Computed properties of LaBiTe (Pnma)

The starting structure is a guess, made by putting other elements into a known structure and scaling its cell.

We optimised the atoms and lattice with plane-wave r2SCAN in our DFT code, keeping the symmetry. For comparison we relaxed it with PBEsol (our DFT code) and r2SCAN+SOC (our DFT code).

Computing times, on virtual CPUs of a shared AMD EPYC server
Method | k-points | One run
r2SCAN (our DFT code) | 3×6×3 | 92 s on 1 CPU
r2SCAN (VASP) | 3×6×3 | not given
PBEsol (our DFT code) | 3×6×3 | 48 s on 1 CPU
MS1 (VASP) | 3×6×3 | not given
r2SCAN+SOC (our DFT code) | 3×6×3 | 55 s on 4 CPUs
HSE06 (our DFT code) | 2×3×1 | 58 s on 1 CPU
HSE12s (our DFT code) | 2×3×1 | 62 s on 1 CPU
HSE06 (VASP) | 2×3×1 | not given
One run is the wall time to compute the 12-atom cell from scratch, at fixed geometry with those k-points, plus any analysis of its bands, orbitals and charges, which differs between methods.

data_LaBiTe
_symmetry_space_group_name_H-M 'Pnma'
_symmetry_Int_Tables_number 62
_cell_length_a 8.168
_cell_length_b 4.461
_cell_length_c 10.977
_cell_angle_alpha 90
_cell_angle_beta 90
_cell_angle_gamma 90
loop_
_atom_site_label
_atom_site_fract_x
_atom_site_fract_y
_atom_site_fract_z
Te1 0.0866 0.25 0.1596
La1 0.2126 0.25 0.8439
Bi1 0.1114 0.25 0.5443

At 0 K, PBEsol finds no imaginary vibration at the zone centre.

Property | Method and value
Band gap (eV) | r2SCAN gives 0.42, PBEsol gives 0.04, r2SCAN+SOC gives 0.35
Formation energy (eV/atom) | r2SCAN gives −1.374, PBEsol gives −1.186, r2SCAN+SOC gives −1.363
Volume per atom (Å³) | r2SCAN gives 33.33, PBEsol gives 31.68, r2SCAN+SOC gives 33.31
Bulk modulus (GPa) | PBEsol gives 56
Harmonic-mean electron mass (m_e) | r2SCAN gives 0.445, r2SCAN+SOC gives 0.439
Harmonic-mean hole mass (m_e) | r2SCAN gives 0.35, r2SCAN+SOC gives 0.42

In r2SCAN the gap is indirect; the valence edge is mainly Bi p and Te p; the conduction edge is mainly La d. LDA in the program GPAW has no result, as it didn't converge within the allowed steps.